Relaxed structures from a DFT study of these cases:
- an O vacancy with added 2 F near the interface of orthorhombic Hf0.5Zr0.5O2(100) on amorphous SiO2
- an O vacancy near the interface of orthorhombic Hf0.5Zr0.5O2(100) on amorphous SiO2

They can include metastable forms and reference structures, such as a clean host or a free molecule. Learned potentials proposed many of the starting structures, and made any amorphous part.

A periodic cell (F2Hf25O173Si37Zr25, charge +2), relaxed in r2SCAN:
262
Lattice="11.3069 0 0 0.0483 11.343 0 0 0 25.8547" pbc="T T T"
O 11.193 10.276 0.046
O 2.861 5.991 0.123
O 6.731 1.077 0.174
O 4.922 7.675 0.238
O 7.263 8.841 0.238
O 9.307 1.896 0.289
O 0.346 6.774 0.304
O 2.469 10.935 0.341
O 4.877 4.142 0.393
Zr 2.409 1.851 0.98
Zr 9.108 4.115 0.957
Hf 1.084 4.979 0.989
Hf 3.602 9.367 1.135
Zr 11.319 8.607 1.183
Zr 4.659 5.865 1.294
Zr 6.853 10.699 1.264
Hf 10.471 0.622 1.434
Hf 5.913 2.791 1.355
Hf 8.239 7.407 1.389
O 8.812 10.749 1.733
O 4.254 1.607 1.77
O 10.921 3.688 1.833
O 6.607 6.211 1.845
O 1.894 8.456 1.859
O 7.693 3.329 2.432
O 2.033 3.42 2.445
O 5.334 10.096 2.401
O 0.953 1.097 2.457
O 9.924 7.94 2.542
O 3.194 5.601 2.63
O 8.905 5.623 2.582
O 4.18 7.93 2.683
O 11.057 10.243 2.685
O 6.488 1.038 2.751
O 0.708 6.145 2.917
O 5.298 4.065 2.987
O 7.502 8.693 2.955
O 3.03 10.722 2.98
O 9.801 1.626 3.111
Zr 4.622 0.529 3.629
Zr 0.268 2.867 3.635
Zr 2.443 7.34 3.635
Zr 7.08 5.133 3.655
Zr 9.289 9.715 3.718
Hf 7.966 1.832 4.025
Hf 3.451 4.103 4.014
Hf 10.318 6.326 4.015
Hf 5.682 8.606 3.975
Hf 1.276 10.902 3.98
O 3.525 2.015 4.443
O 10.355 4.268 4.511
O 5.851 6.555 4.464
O 1.274 8.819 4.486
O 8.118 11.12 4.528
O 0.536 1.3 5.025
O 5.098 10.361 5.033
O 7.32 3.581 5.062
O 2.787 5.835 5.111
O 9.598 8.118 5.054
O 1.704 3.579 5.234
O 8.497 5.858 5.225
O 6.21 1.318 5.346
O 3.97 8.106 5.276
O 10.746 10.407 5.275
O 4.716 4.277 5.706
O 0.225 6.557 5.699
O 6.994 8.838 5.68
O 2.528 11.114 5.684
O 9.2 2.047 5.754
Zr 2.346 1.83 6.289
Zr 9.136 4.113 6.306
Zr 4.615 6.37 6.291
Zr 0.101 8.66 6.276
Zr 6.89 10.918 6.302
Hf 10.398 0.665 6.611
Hf 8.157 7.458 6.6
Hf 3.692 9.717 6.617
Hf 5.895 2.913 6.668
Hf 1.397 5.168 6.656
O 6.472 6.269 7.109
O 1.956 8.611 7.129
O 4.174 1.782 7.198
O 10.981 4.021 7.163
O 8.713 10.883 7.189
O 0.859 1.164 7.579
O 7.664 3.468 7.727
O 3.179 5.698 7.685
O 9.925 7.997 7.65
O 5.443 10.275 7.683
O 11.071 10.257 7.844
O 2.03 3.434 7.943
O 8.821 5.726 7.859
O 4.316 8.023 7.871
O 6.566 1.197 8.005
O 0.786 6.321 8.329
O 7.556 8.622 8.337
O 9.805 1.8 8.432
O 5.286 4.01 8.411
O 3.103 10.871 8.361
Zr 6.992 5.261 8.926
Zr 2.536 7.485 8.873
Zr 9.264 9.795 8.901
Zr 4.779 0.689 8.985
Zr 0.21 2.938 8.951
Hf 1.264 10.9 9.15
Hf 10.251 6.482 9.191
Hf 3.479 4.086 9.338
Hf 5.739 8.765 9.294
Hf 7.972 1.976 9.368
O 5.76 6.68 9.678
O 1.252 8.834 9.671
O 10.395 4.424 9.87
O 3.595 2.033 10.014
O 8.353 11.331 10.033
O 0.727 1.303 10.075
O 2.777 5.877 10.235
O 9.649 8.224 10.253
O 5.146 10.509 10.317
O 7.358 3.749 10.417
O 8.469 6.027 10.423
O 10.763 10.462 10.396
O 3.93 8.268 10.535
O 1.677 3.6 10.645
O 6.237 1.5 10.656
O 4.732 4.369 11.03
O 0.079 6.643 10.994
O 7.052 9.004 10.96
O 2.306 10.928 11.095
O 9.217 2.262 11.171
Zr 4.53 6.469 11.434
Zr 2.214 1.661 11.538
Zr 9.092 4.331 11.532
Zr 0.158 8.755 11.471
Hf 9.959 0.449 11.71
Zr 6.76 11.017 11.729
Hf 1.297 5.326 11.775
Hf 8.282 7.609 11.849
Hf 5.94 3.099 12.12
O 6.447 6.429 12.17
O 1.942 8.318 12.224
Hf 3.454 9.645 12.232
F 0.347 1.443 12.472
O 10.918 4.081 12.577
O 8.469 11.139 12.667
O 3.084 5.831 12.782
O 9.923 8.251 12.898
O 3.49 0.993 12.973
O 8.828 5.864 13.032
O 10.99 10.396 12.992
O 6.103 1.328 13.167
O 7.479 3.869 13.238
O 4.667 7.797 13.176
O 5.214 10.438 13.151
O 1.847 3.323 13.362
O 4.516 3.436 13.544
O 7.324 8.363 13.537
O 0.916 6.17 13.627
Si 6.151 7.293 13.588
Si 4.816 0.565 13.826
Si 0.254 3.432 13.904
Si 10.361 9.327 14.068
O 2.678 9.916 14.088
Si 7.858 5.196 14.181
Si 2.404 6.242 14.268
Si 3.18 3.564 14.408
O 10.796 2.199 14.564
O 6.546 6.091 14.643
O 0.352 8.73 14.811
F 0.33 4.429 15.107
O 2.96 4.991 15.132
O 2.654 7.538 15.165
Si 1.915 8.985 15.166
O 9.235 9.613 15.188
O 4.738 0.723 15.442
O 2.847 2.423 15.507
O 8.74 4.951 15.509
O 0.24 0.177 15.985
Si 10.863 1.626 16.087
Si 4.066 1.87 16.413
O 9.476 7.334 16.446
O 9.335 1.487 16.572
O 5.01 3.192 16.587
Si 9.223 8.922 16.679
O 1.847 9.589 16.68
Si 9.365 5.765 16.793
O 0.365 2.617 17.087
Si 0.557 10.447 17.177
O 10.745 5.081 17.263
O 7.439 3.092 17.377
O 10.502 9.578 17.449
O 7.81 9.141 17.489
Si 5.981 3.595 17.821
O 3.618 1.404 17.901
Si 8.608 2.119 17.87
Si 11.037 3.726 18.1
O 8.495 5.563 18.109
O 5.99 5.162 18.251
O 0.884 11.309 18.509
O 7.988 0.899 18.711
O 9.703 2.996 18.694
Si 7.066 8.906 18.945
O 5.519 2.716 19.095
Si 7.258 5.81 19.073
O 5.442 9.043 19.179
O 0.7 4.138 19.314
Si 4.207 1.82 19.375
O 7.293 7.378 19.381
O 1.16 6.802 19.62
Si 8.43 0.04 20.002
O 0.545 9.323 20.045
O 7.75 9.946 19.979
Si 0.306 10.902 19.967
O 10.058 11.207 20.04
O 4.657 0.49 20.149
Si 1.118 5.329 20.306
O 3.05 8.576 20.329
O 3.254 2.629 20.426
O 7.445 5.033 20.473
Si 1.501 8.131 20.497
Si 4.641 8.729 20.576
O 2.61 5.094 20.865
O 0.978 0.382 21.144
O 5.046 4.354 21.234
O 8.043 0.891 21.295
O 5.197 7.4 21.334
Si 3.53 3.908 21.415
O 0.16 5.407 21.627
Si 4.657 0.109 21.725
Si 6.549 4.582 21.735
O 4.932 9.866 21.701
O 1.046 7.843 22.034
O 7.153 3.212 22.314
O 3.259 0.447 22.418
Si 7.232 1.615 22.446
Si 1.676 0.623 22.559
O 5.77 0.939 22.55
Si 0.428 6.531 22.768
O 6.474 5.74 22.877
Si 5.465 7.008 22.879
O 3.295 3.708 23.018
O 1.36 2.091 23.18
O 4.068 6.692 23.631
O 10.389 6.715 23.646
O 6.155 8.211 23.745
O 1.224 10.887 23.676
O 8.09 1.372 23.806
O 1.588 6.153 23.825
Si 2.464 2.863 24.113
Si 2.791 6.908 24.609
O 3.337 1.801 24.973
Si 10.196 6.43 25.237
O 2.601 8.421 25.184
Si 5.869 8.681 25.245
Si 7.928 1.909 25.288
Si 1.137 11.1 25.255
O 1.839 3.587 25.49
O 10.694 4.79 25.534
O 5.201 10.11 25.637
O 7.433 3.412 25.65
O 0.603 1.23 25.782
O 8.655 5.896 25.813
O 9.705 7.98 25.836

A periodic cell (F2Hf25O173Si37Zr25, charge +2), relaxed in r2SCAN:
262
Lattice="11.3069 0 0 0.0483 11.343 0 0 0 25.8547" pbc="T T T"
O 9.701 7.984 0.001
O 11.19 10.276 0.041
O 2.871 5.998 0.126
O 6.727 1.079 0.163
O 4.937 7.665 0.241
O 7.267 8.844 0.249
O 9.301 1.901 0.299
O 0.353 6.784 0.317
O 2.462 10.936 0.339
O 4.871 4.142 0.399
Zr 2.398 1.848 0.988
Zr 9.106 4.12 0.963
Hf 1.09 4.987 1.004
Hf 3.594 9.356 1.124
Zr 11.309 8.615 1.195
Zr 4.652 5.863 1.307
Zr 6.84 10.704 1.263
Hf 10.46 0.618 1.437
Hf 5.903 2.788 1.356
Hf 8.229 7.402 1.399
O 8.799 10.746 1.735
O 4.241 1.604 1.78
O 10.918 3.689 1.839
O 6.603 6.197 1.851
O 1.886 8.452 1.858
O 7.68 3.325 2.437
O 5.321 10.089 2.401
O 0.937 1.09 2.47
O 2.018 3.406 2.459
O 3.166 5.584 2.628
O 8.896 5.613 2.585
O 9.913 7.933 2.551
O 6.476 1.032 2.741
O 4.171 7.911 2.671
O 11.043 10.239 2.682
O 0.691 6.136 2.925
O 5.277 4.055 2.994
O 7.487 8.675 2.965
O 3.013 10.713 2.994
O 9.787 1.62 3.116
Zr 4.61 0.523 3.634
Zr 0.249 2.855 3.643
Zr 2.431 7.33 3.633
Zr 7.062 5.122 3.659
Zr 9.273 9.704 3.721
Hf 7.947 1.819 4.025
Hf 3.427 4.085 4.019
Hf 10.298 6.314 4.02
Hf 5.66 8.594 3.973
Hf 1.259 10.891 3.985
O 3.494 1.994 4.457
O 10.334 4.251 4.522
O 5.822 6.538 4.466
O 1.245 8.801 4.477
O 8.084 11.104 4.522
O 5.066 10.344 5.034
O 0.511 1.287 5.052
O 7.296 3.563 5.066
O 2.757 5.817 5.115
O 9.569 8.1 5.055
O 1.682 3.557 5.249
O 8.471 5.839 5.223
O 6.172 1.303 5.327
O 3.939 8.09 5.259
O 10.719 10.391 5.26
O 4.688 4.259 5.71
O 0.192 6.528 5.709
O 6.959 8.817 5.684
O 2.482 11.091 5.707
O 9.17 2.021 5.757
Zr 2.311 1.808 6.31
Zr 9.112 4.093 6.309
Zr 4.574 6.356 6.287
Zr 0.081 8.64 6.266
Zr 6.86 10.9 6.293
Hf 10.38 0.642 6.615
Hf 8.121 7.435 6.599
Hf 3.652 9.688 6.62
Hf 5.862 2.894 6.66
Hf 1.358 5.137 6.668
O 6.435 6.24 7.105
O 1.93 8.565 7.113
O 4.144 1.756 7.199
O 10.95 3.979 7.181
O 8.691 10.842 7.174
O 0.835 1.138 7.644
O 9.892 7.977 7.641
O 7.631 3.444 7.729
O 3.15 5.647 7.695
O 5.407 10.248 7.677
O 8.785 5.705 7.848
O 11.062 10.223 7.808
O 4.267 7.983 7.855
O 6.553 1.153 7.962
O 1.982 3.396 7.974
O 0.752 6.292 8.33
O 9.772 1.757 8.401
O 5.252 3.957 8.421
O 7.513 8.581 8.351
O 3.072 10.83 8.379
Zr 6.94 5.249 8.922
Zr 2.498 7.447 8.882
Zr 9.256 9.741 8.868
Zr 4.781 0.641 8.963
Zr 0.156 2.895 8.992
Hf 10.212 6.456 9.185
Hf 1.22 10.857 9.167
Hf 7.928 1.962 9.337
Hf 3.436 4.08 9.337
Hf 5.678 8.714 9.299
O 1.219 8.792 9.647
O 5.65 6.601 9.66
O 10.347 4.424 9.837
O 3.57 1.977 10.02
O 8.325 11.305 10.027
O 0.626 1.241 10.214
O 9.606 8.173 10.24
O 2.727 5.838 10.253
O 10.725 10.39 10.328
O 5.145 10.509 10.319
O 7.325 3.716 10.42
O 8.406 6.026 10.412
O 6.224 1.472 10.612
O 3.865 8.224 10.551
O 1.628 3.554 10.66
O 9.328 2.27 10.989
O 4.67 4.312 11.043
O 0.045 6.596 11.001
O 6.815 8.835 10.976
O 2.269 10.862 11.098
Zr 0.121 8.709 11.449
Zr 2.26 1.582 11.48
Zr 9.021 4.343 11.491
Zr 4.471 6.42 11.457
Hf 9.812 0.387 11.617
Zr 6.74 10.964 11.748
Hf 1.237 5.288 11.824
Hf 8.256 7.646 11.888
F 8.618 9.868 12.033
Hf 5.909 3.059 12.111
O 6.396 6.371 12.169
O 1.832 8.296 12.306
Hf 3.391 9.541 12.283
O 10.858 3.981 12.498
O 8.221 0.666 12.7
F 0.191 1.541 12.732
O 2.983 5.833 12.825
O 3.347 0.857 13.032
O 8.776 5.839 12.998
O 10.033 8.098 12.955
O 10.88 10.428 12.96
O 5.889 1.286 13.094
O 5.195 10.36 13.143
O 7.474 3.812 13.219
O 4.619 7.737 13.193
O 1.879 3.215 13.304
Si 0.269 3.017 13.524
O 4.488 3.41 13.538
Si 6.1 7.215 13.591
O 7.283 8.277 13.597
Si 4.706 0.454 13.836
O 0.792 5.766 13.79
Si 10.367 9.293 14.036
Si 7.825 5.154 14.156
O 2.764 9.834 14.179
Si 2.267 6.102 14.332
Si 3.169 3.484 14.418
O 6.485 5.996 14.631
O 0.356 8.804 14.835
O 10.986 2.663 14.911
O 9.214 9.608 15.124
O 2.896 4.871 15.179
O 2.519 7.418 15.201
Si 1.923 8.928 15.207
O 4.725 0.626 15.453
O 2.854 2.327 15.501
O 8.722 4.972 15.477
O 0.388 0.28 15.975
Si 11.056 1.729 16.248
Si 4.089 1.804 16.411
O 9.536 7.353 16.423
O 5.055 3.119 16.535
Si 9.234 8.943 16.626
O 9.513 1.518 16.656
Si 9.424 5.769 16.721
O 1.851 9.554 16.715
O 10.817 5.005 17.043
Si 0.588 10.478 17.149
O 0.551 2.621 17.325
O 7.497 3.062 17.319
O 7.817 9.153 17.427
O 10.492 9.664 17.38
Si 6.035 3.57 17.749
O 3.654 1.389 17.916
Si 8.689 2.16 17.89
Si 11.088 3.81 18.122
O 6.09 5.15 18.126
O 8.632 5.576 18.097
O 0.896 11.323 18.497
O 8.045 0.954 18.732
O 9.736 3.102 18.708
Si 7.101 8.919 18.897
Si 7.328 5.806 18.987
O 5.548 2.755 19.057
O 5.491 9.103 19.191
O 0.69 4.334 19.321
O 7.296 7.376 19.282
Si 4.245 1.855 19.375
O 1.29 6.922 19.671
O 7.85 9.931 19.914
Si 8.464 0.053 20.002
Si 0.337 10.963 19.971
O 0.554 9.384 20.093
O 10.096 11.296 20.078
O 4.708 0.548 20.178
Si 1.174 5.453 20.345
O 3.281 2.67 20.413
O 7.465 5.051 20.403
O 3.101 8.752 20.408
Si 1.568 8.25 20.564
Si 4.709 8.819 20.605
O 2.64 5.128 20.916
O 1.032 0.449 21.128
O 5.082 4.361 21.227
O 7.993 0.831 21.312
O 5.212 7.456 21.337
Si 3.563 3.929 21.428
O 0.178 5.532 21.629
Si 6.596 4.609 21.685
O 5.075 9.942 21.725
Si 4.703 0.17 21.755
O 1.107 7.938 22.097
O 7.24 3.25 22.253
O 3.283 0.431 22.434
Si 7.252 1.656 22.443
Si 1.703 0.647 22.562
O 5.757 1.064 22.591
O 6.523 5.769 22.824
Si 0.458 6.619 22.798
Si 5.493 7.021 22.87
O 3.342 3.712 23.032
O 1.396 2.115 23.188
O 4.104 6.68 23.63
O 10.414 6.77 23.67
O 1.22 10.913 23.669
O 8.111 1.414 23.802
O 1.613 6.179 23.833
O 6.179 8.212 23.753
Si 2.496 2.88 24.128
Si 2.829 6.915 24.611
O 3.353 1.809 24.993
Si 10.203 6.442 25.25
O 2.642 8.43 25.178
Si 7.926 1.92 25.29
Si 5.878 8.677 25.25
Si 1.131 11.107 25.251
O 1.852 3.596 25.502
O 10.7 4.802 25.543
O 5.203 10.105 25.638
O 7.428 3.42 25.659
O 0.597 1.234 25.789
O 8.659 5.899 25.815

A periodic cell (F2Hf25O173Si37Zr25), relaxed in r2SCAN:
262
Lattice="11.3069 0 0 0.0483 11.343 0 0 0 25.8547" pbc="T T T"
O 9.679 8.008 0.015
O 11.186 10.283 0.032
O 6.734 1.067 0.135
O 2.87 6.014 0.202
O 4.937 7.65 0.231
O 7.255 8.839 0.246
O 9.307 1.877 0.262
O 0.323 6.782 0.344
O 4.884 4.123 0.392
O 2.446 10.927 0.377
Zr 2.426 1.851 0.95
Zr 9.107 4.124 0.932
Hf 1.082 4.968 0.933
Hf 3.555 9.307 1.068
Zr 11.295 8.621 1.193
Hf 5.918 2.78 1.343
Zr 4.651 5.837 1.307
Zr 6.837 10.699 1.261
Hf 10.465 0.621 1.431
Hf 8.231 7.412 1.405
O 8.802 10.741 1.731
O 4.26 1.599 1.767
O 10.911 3.685 1.814
O 6.599 6.208 1.857
O 1.858 8.453 1.887
O 7.693 3.328 2.414
O 2.029 3.43 2.425
O 5.325 10.094 2.397
O 0.942 1.101 2.46
O 8.9 5.617 2.578
O 9.918 7.935 2.566
O 6.495 1.028 2.726
O 3.232 5.6 2.692
O 4.159 7.932 2.661
O 11.04 10.248 2.687
O 0.71 6.119 2.943
O 5.295 4.032 2.992
O 7.488 8.685 2.964
O 3.015 10.731 3.025
O 9.789 1.625 3.103
Zr 4.608 0.52 3.615
Zr 0.267 2.865 3.612
Zr 7.065 5.126 3.647
Zr 2.422 7.336 3.624
Zr 9.276 9.706 3.726
Hf 7.953 1.823 4.011
Hf 3.433 4.088 4.025
Hf 10.311 6.309 4.013
Hf 5.652 8.601 3.959
Hf 1.262 10.895 3.982
O 3.489 1.994 4.444
O 10.329 4.244 4.507
O 5.823 6.54 4.463
O 1.244 8.806 4.501
O 8.095 11.111 4.519
O 0.508 1.297 5.037
O 5.065 10.346 5.024
O 7.3 3.565 5.054
O 2.752 5.827 5.141
O 9.573 8.104 5.063
O 1.678 3.57 5.223
O 8.473 5.841 5.22
O 6.178 1.304 5.31
O 3.946 8.092 5.263
O 10.716 10.395 5.279
O 4.693 4.265 5.706
O 0.18 6.531 5.721
O 6.968 8.819 5.67
O 2.471 11.092 5.715
O 9.166 2.021 5.756
Zr 2.305 1.815 6.286
Zr 9.117 4.094 6.298
Zr 4.577 6.362 6.285
Zr 0.077 8.646 6.28
Zr 6.86 10.898 6.279
Hf 10.37 0.646 6.62
Hf 5.871 2.891 6.644
Hf 8.132 7.441 6.598
Hf 3.642 9.688 6.612
Hf 1.366 5.151 6.661
O 6.436 6.255 7.107
O 1.926 8.557 7.128
O 4.151 1.744 7.159
O 10.957 3.982 7.161
O 8.685 10.84 7.18
O 0.83 1.147 7.623
O 5.401 10.237 7.643
O 7.635 3.44 7.717
O 3.152 5.669 7.708
O 9.899 7.973 7.659
O 8.788 5.702 7.849
O 6.545 1.15 7.944
O 2.009 3.401 7.919
O 4.268 7.991 7.871
O 11.047 10.238 7.85
O 0.751 6.277 8.349
O 7.519 8.581 8.334
O 9.776 1.754 8.417
O 5.255 3.973 8.394
O 3.05 10.835 8.368
Zr 4.762 0.642 8.917
Zr 6.941 5.239 8.913
Zr 2.49 7.467 8.905
Zr 9.241 9.757 8.9
Zr 0.192 2.896 8.956
Hf 10.212 6.443 9.202
Hf 1.216 10.872 9.194
Hf 7.934 1.942 9.331
Hf 3.434 4.113 9.313
Hf 5.699 8.694 9.285
O 5.678 6.614 9.684
O 1.187 8.803 9.664
O 10.324 4.374 9.834
O 3.594 2.009 9.948
O 8.283 11.281 10.016
O 0.685 1.28 10.175
O 5.139 10.465 10.23
O 2.718 5.861 10.259
O 9.594 8.183 10.255
O 7.294 3.713 10.404
O 8.41 5.989 10.413
O 10.702 10.445 10.418
O 6.17 1.468 10.593
O 1.652 3.573 10.574
O 3.881 8.232 10.57
O 4.657 4.326 11.026
O 11.315 6.565 11.033
O 6.973 8.924 10.958
O 9.146 2.196 11.062
O 2.292 10.88 11.106
Zr 2.321 1.635 11.457
Zr 9.027 4.275 11.494
Zr 4.429 6.43 11.473
Zr 0.117 8.7 11.473
Zr 6.657 10.952 11.647
Hf 9.793 0.387 11.755
Hf 1.195 5.218 11.854
Hf 8.22 7.568 11.865
Hf 5.885 3.058 12.089
O 6.375 6.366 12.168
O 1.814 8.296 12.313
Hf 3.337 9.565 12.343
O 10.882 3.869 12.455
O 8.359 10.928 12.622
F 0.536 1.291 12.699
O 2.952 5.803 12.824
O 9.883 8.202 12.905
O 3.484 0.885 12.96
O 8.79 5.787 13.001
O 10.921 10.387 13.003
O 6.082 1.264 13.102
O 5.199 10.356 13.123
O 1.819 3.177 13.186
O 7.423 3.808 13.224
O 4.605 7.722 13.224
F 9.865 1.884 13.479
Si 0.085 2.726 13.477
O 4.439 3.354 13.496
Si 6.097 7.212 13.598
O 7.293 8.248 13.572
Si 4.824 0.485 13.798
O 0.734 5.816 13.76
Si 10.318 9.294 14.054
Si 7.816 5.135 14.156
O 2.721 9.84 14.229
Si 3.058 3.422 14.32
Si 2.214 6.067 14.32
O 6.486 5.987 14.636
O 0.302 8.726 14.825
O 0.178 2.743 15.049
O 2.811 4.798 15.131
O 2.491 7.379 15.196
Si 1.874 8.883 15.201
O 9.197 9.589 15.178
O 4.819 0.67 15.417
O 2.866 2.274 15.449
O 8.716 4.953 15.485
O 0.405 0.261 16.063
Si 11.196 1.769 16.299
Si 4.119 1.826 16.357
O 9.561 7.314 16.449
O 9.595 1.676 16.55
O 5.047 3.165 16.526
Si 9.431 5.727 16.732
Si 9.235 8.899 16.659
O 1.796 9.466 16.73
O 10.804 4.93 17.075
Si 0.581 10.428 17.195
O 7.496 3.06 17.276
O 10.471 9.636 17.432
O 0.589 2.558 17.525
O 7.807 9.087 17.452
Si 6.045 3.574 17.735
Si 8.71 2.164 17.811
O 3.69 1.387 17.864
O 8.637 5.571 18.116
Si 11.065 3.774 18.202
O 6.107 5.146 18.152
O 8.099 0.888 18.583
O 0.928 11.225 18.56
O 9.687 3.077 18.742
Si 7.084 8.892 18.919
O 5.582 2.729 19.034
Si 7.344 5.795 19.02
O 5.467 9.043 19.188
Si 4.264 1.841 19.331
O 7.312 7.361 19.349
O 0.604 4.345 19.419
O 1.261 6.914 19.733
Si 8.439 0.075 19.935
O 7.792 9.962 19.907
Si 0.304 10.931 20.019
O 4.715 0.528 20.133
O 10.064 11.281 20.071
O 0.483 9.354 20.212
O 3.303 2.663 20.368
O 7.486 5.033 20.431
Si 1.148 5.449 20.419
O 3.066 8.766 20.393
Si 1.548 8.241 20.622
Si 4.674 8.794 20.605
O 2.624 5.097 20.936
O 0.97 0.458 21.156
O 7.95 0.94 21.189
O 5.081 4.372 21.179
Si 3.574 3.903 21.414
O 5.143 7.434 21.356
Si 4.689 0.158 21.714
Si 6.577 4.614 21.697
O 0.182 5.533 21.718
O 5.062 9.93 21.699
O 1.166 7.916 22.167
O 7.194 3.259 22.295
O 3.262 0.426 22.362
Si 7.235 1.66 22.412
Si 1.693 0.664 22.568
O 5.753 1.037 22.552
O 6.488 5.774 22.828
Si 0.477 6.622 22.881
Si 5.442 7.013 22.896
O 3.4 3.658 23.015
O 1.401 2.144 23.154
O 4.078 6.658 23.674
O 10.413 6.816 23.704
O 6.152 8.215 23.744
O 1.236 10.928 23.678
O 8.104 1.382 23.758
O 1.608 6.167 23.925
Si 2.524 2.856 24.125
Si 2.826 6.936 24.696
O 3.318 1.736 24.961
O 2.649 8.47 25.173
Si 7.933 1.899 25.257
Si 10.184 6.461 25.283
Si 5.87 8.675 25.251
Si 1.142 11.11 25.264
O 1.883 3.594 25.476
O 10.678 4.804 25.508
O 7.444 3.404 25.617
O 5.199 10.103 25.628
O 0.597 1.238 25.784
O 8.637 5.913 25.817
